Relaxed crystal structures

(H3O)UVO6 (P21/c), relaxed in r2SCAN+rVV10:
{"group": "P2_1/c", "cell": {"a": 6.72, "b": 8.191, "c": 10.432, "beta": 108.19}, "sites": [["U", "4e", 0.0191, 0.0232, 0.3222], ["V", "4e", 0.1338, 0.6423, 0.5581], ["O", "4e", 0.0358, 0.06, 0.1091], ["O", "4e", 0.0593, 0.6526, 0.0015], ["O", "4e", 0.1403, 0.7091, 0.7323], ["O", "4e", 0.245, 0.0551, 0.7424], ["O", "4e", 0.2849, 0.0976, 0.3928], ["O", "4e", 0.3696, 0.622, 0.5627], ["O", "4e", 0.471, 0.236, 0.6401], ["H", "4e", 0.3688, 0.7282, 0.8115], ["H", "4e", 0.3926, 0.1657, 0.6878], ["H", "4e", 0.4335, 0.1995, 0.5451]]}

UVO5 (Pbcm), relaxed in r2SCAN+rVV10:
{"group": "Pbcm", "cell": {"a": 4.12, "b": 12.287, "c": 7.2}, "sites": [["U", "4d", -0.013, 0.0328, 0.25], ["V", "4c", 0.118, 0.25, 0], ["O", "4d", 0.4878, 0.0313, 0.25], ["O", "4c", 0.5027, 0.25, 0], ["O", "8e", 0.0165, 0.1034, 0.9573], ["O", "4d", 0.024, 0.2164, 0.25]]}

CsUVO6 (P21/c), relaxed in r2SCAN+rVV10:
{"group": "P2_1/c", "cell": {"a": 7.282, "b": 8.401, "c": 10.481, "beta": 106.27}, "sites": [["U", "4e", 0.0147, 0.0211, 0.3196], ["V", "4e", 0.1065, 0.6482, 0.5567], ["O", "4e", 0.0374, 0.0602, 0.1067], ["O", "4e", 0.0314, 0.6564, -0.0057], ["O", "4e", 0.0802, 0.7093, 0.7172], ["O", "4e", 0.2371, 0.0236, 0.7414], ["O", "4e", 0.2677, 0.0643, 0.3783], ["O", "4e", 0.3314, 0.6333, 0.5706], ["Cs", "4e", 0.459, 0.2697, 0.6354]]}

UV2O8 (Pban), relaxed in r2SCAN+rVV10:
{"group": "Pban", "origin": 1, "cell": {"a": 19.472, "b": 7.018, "c": 4.096}, "sites": [["U", "4g", 0.2309, 0, 0], ["O", "4h", 0.2321, 0, 0.5], ["V", "8m", 0.0851, 0.255, 0.0943], ["O", "8m", 0.0895, 0.2495, 0.4824], ["O", "8m", 0.1882, 0.2961, 0.011], ["O", "4g", 0.1204, 0, 0], ["O", "4g", 0.4234, 0, 0], ["O", "4i", 0, 0.1877, 0]]}

UV2O8 (C2/m), no spin, relaxed in r2SCAN+rVV10:
{"group": "C2/m", "cell": {"a": 19.463, "b": 7.029, "c": 4.098, "beta": 91.27}, "sites": [["U", "4i", 0.2311, 0, 0.9893], ["V", "8j", 0.0855, 0.2547, 0.0959], ["O", "4g", 0, 0.1883, 0], ["O", "4i", 0.1204, 0, 0.9989], ["O", "4i", 0.2325, 0, 0.4894], ["O", "4i", 0.4228, 0, 0.999], ["O", "8j", 0.0908, 0.2492, 0.4836], ["O", "8j", 0.1883, 0.2957, 0.0102]]}

UV2O8 (C2/m), relaxed in r2SCAN+rVV10:
{"group": "C2/m", "cell": {"a": 19.463, "b": 7.029, "c": 4.098, "beta": 91.28}, "sites": [["U", "4i", 0.2311, 0, 0.9893], ["V", "8j", 0.0855, 0.2547, 0.0958], ["O", "4g", 0, 0.1882, 0], ["O", "4i", 0.1204, 0, 0.9988], ["O", "4i", 0.2325, 0, 0.4894], ["O", "4i", 0.4228, 0, 0.9991], ["O", "8j", 0.0908, 0.2492, 0.4835], ["O", "8j", 0.1884, 0.2957, 0.0102]]}

UV2O8 (C2/m), relaxed in r2SCAN:
{"group": "C2/m", "cell": {"a": 19.548, "b": 7.04, "c": 4.116, "beta": 91.19}, "sites": [["U", "4i", 0.2312, 0, 0.9899], ["V", "8j", 0.0855, 0.2547, 0.0942], ["O", "4g", 0, 0.1904, 0], ["O", "4i", 0.1205, 0, 0.9981], ["O", "4i", 0.2325, 0, 0.49], ["O", "4i", 0.4219, 0, 1.0003], ["O", "8j", 0.0906, 0.2494, 0.4795], ["O", "8j", 0.1886, 0.2951, 0.0099]]}

UV2O8 (Pnma), relaxed in r2SCAN+rVV10:
{"group": "Pnma", "cell": {"a": 5.74, "b": 12.377, "c": 9.078}, "sites": [["U", "4c", 0.9175, 0.25, 0.0833], ["V", "8d", 0.7527, 0.9459, 0.1479], ["O", "4c", 0.7889, 0.25, 0.907], ["O", "4c", 0.0587, 0.25, 0.2633], ["O", "8d", -0.0253, 0.9211, 0.2758], ["O", "8d", 0.7691, 0.0741, 0.0986], ["O", "8d", 0.2049, 0.1332, 0.9981]]}

UV2O8 (Cmm2), relaxed in r2SCAN:
{"group": "Cmm2", "cell": {"a": 19.565, "b": 7.043, "c": 4.116}, "sites": [["U", "4d", 0.2315, 0, 0.02], ["V", "8f", 0.0855, 0.2549, 0.1272], ["O", "4e", 0, 0.1894, 1.0434], ["O", "4d", 0.1206, 0, 0.0329], ["O", "4d", 0.2325, 0, 0.5187], ["O", "4d", 0.422, 0, 0.0324], ["O", "8f", 0.0905, 0.2518, 0.512], ["O", "8f", 0.1886, 0.2948, 0.0271]]}

UNbVO8 (P-1), relaxed in r2SCAN+rVV10:
{"group": "P-1", "cell": {"a": 10.732, "b": 7.196, "c": 4.062, "alpha": 89.74, "beta": 90.83, "gamma": 69.13}, "sites": [["U", "2i", 0.4691, 0.7661, 0.9917], ["V", "2i", 0.1825, 0.1706, 0.0984], ["Nb", "2i", 0.1652, 0.6779, 0.0638], ["O", "2i", 0.4702, 0.765, 0.4916], ["O", "2i", 0.194, 0.1588, 0.4897], ["O", "2i", 0.1764, 0.6813, 0.5013], ["O", "2i", 0.3817, 0.1069, 0.0127], ["O", "2i", 0.3808, 0.5183, 0.0067], ["O", "2i", 0.2533, 0.8853, -0.0022], ["O", "2i", 0.1602, 0.4183, 0.0019], ["O", "2i", 0.0185, 0.1781, 0.0113]]}

UV2O8 (Pmmn), relaxed in r2SCAN:
{"group": "Pmmn", "origin": 1, "cell": {"a": 19.576, "b": 7.035, "c": 4.116}, "sites": [["U", "4f", 0.2313, 0, 0.992], ["V", "8g", 0.0856, 0.2546, 0.1111], ["O", "4e", 0, 0.1897, 0.0273], ["O", "4f", 0.1204, 0, 0.0114], ["O", "4f", 0.2324, 0, 0.4919], ["O", "4f", 0.4218, 0, 0.9838], ["O", "8g", 0.0906, 0.2509, 0.4957], ["O", "8g", 0.1888, 0.2948, 0.0157]]}

UV2O8 (C2/m), no spin, relaxed in r2SCAN+rVV10:
{"group": "C2/m", "cell": {"a": 19.477, "b": 7.029, "c": 8.21, "beta": 91.32}, "sites": [["U", "4i", 0.2309, 0, 0.2446], ["U", "4i", 0.2313, 0, 0.7447], ["V", "8j", 0.0852, 0.2553, 0.2969], ["V", "8j", 0.0859, 0.2539, 0.799], ["O", "8j", -0.0006, 0.1888, 0.252], ["O", "4i", 0.12, 0, 0.2503], ["O", "4i", 0.1203, 0, 0.7484], ["O", "4i", 0.232, 0, 0.0042], ["O", "4i", 0.2333, 0, 0.4851], ["O", "4i", 0.4209, 0, 0.2469], ["O", "4i", 0.4238, 0, 0.7525], ["O", "8j", 0.0913, 0.2523, 0.4902], ["O", "8j", 0.0904, 0.2463, 0.9926], ["O", "8j", 0.1885, 0.3026, 0.2546], ["O", "8j", 0.1883, 0.2873, 0.756]]}

UV2O8 (C2/m), relaxed in r2SCAN+rVV10:
{"group": "C2/m", "cell": {"a": 19.477, "b": 7.029, "c": 8.21, "beta": 91.32}, "sites": [["U", "4i", 0.2309, 0, 0.2446], ["U", "4i", 0.2313, 0, 0.7447], ["V", "8j", 0.0852, 0.2553, 0.2969], ["V", "8j", 0.0859, 0.2539, 0.799], ["O", "8j", -0.0006, 0.1888, 0.252], ["O", "4i", 0.12, 0, 0.2503], ["O", "4i", 0.1203, 0, 0.7484], ["O", "4i", 0.232, 0, 0.0042], ["O", "4i", 0.2333, 0, 0.4851], ["O", "4i", 0.4209, 0, 0.2469], ["O", "4i", 0.4238, 0, 0.7525], ["O", "8j", 0.0913, 0.2523, 0.4902], ["O", "8j", 0.0904, 0.2464, 0.9926], ["O", "8j", 0.1885, 0.3025, 0.2546], ["O", "8j", 0.1883, 0.2874, 0.756]]}

CsUVO6 (Pbcm), relaxed in r2SCAN:
{"group": "Pbcm", "cell": {"a": 7.374, "b": 12.432, "c": 7.273}, "sites": [["U", "4d", -0.0166, 0.0311, 0.25], ["V", "4c", 0.0586, 0.25, 0], ["O", "4d", 0.2272, 0.0392, 0.25], ["O", "4d", 0.7377, 0.025, 0.25], ["O", "4c", 0.2756, 0.25, 0], ["O", "8e", -0.0162, 0.1112, 0.9584], ["O", "4d", -0.004, 0.2202, 0.25], ["Cs", "4d", 0.4432, 0.8461, 0.25]]}

TlUVO6 (P21/c), relaxed in r2SCAN:
{"group": "P2_1/c", "cell": {"a": 7.485, "b": 7.342, "c": 12.246, "beta": 114.52}, "sites": [["U", "4e", -0.0093, 0.25, 0.0228], ["V", "4e", 0.0724, -0.0234, 0.2658], ["O", "4e", 0.257, 0.2535, 0.1069], ["O", "4e", 0.7263, 0.2463, 0.9344], ["O", "4e", 0.3061, -0.0123, 0.3098], ["O", "4e", 0.9741, 0.9628, 0.1016], ["O", "4e", 0.0173, 0.0331, 0.3947], ["O", "4e", -0.0209, 0.2442, 0.2166], ["Tl", "4e", 0.4397, 0.5258, 0.2902]]}

NaUVO6 (Cmcm), relaxed in r2SCAN+rVV10:
{"group": "Cmcm", "cell": {"a": 13.131, "b": 12.263, "c": 7.247}, "sites": [["Na", "8f", 0, 0.1654, -0.0015], ["U", "8g", 0.2449, 0.7239, 0.25], ["V", "8e", 0.2276, 0, 0], ["O", "8e", 0.1055, 0, 0], ["O", "8g", 0.1086, 0.7543, 0.25], ["O", "8g", 0.117, 0.2045, 0.25], ["O", "8g", 0.2403, 0.5299, 0.25], ["O", "16h", 0.234, 0.358, 0.0373]]}
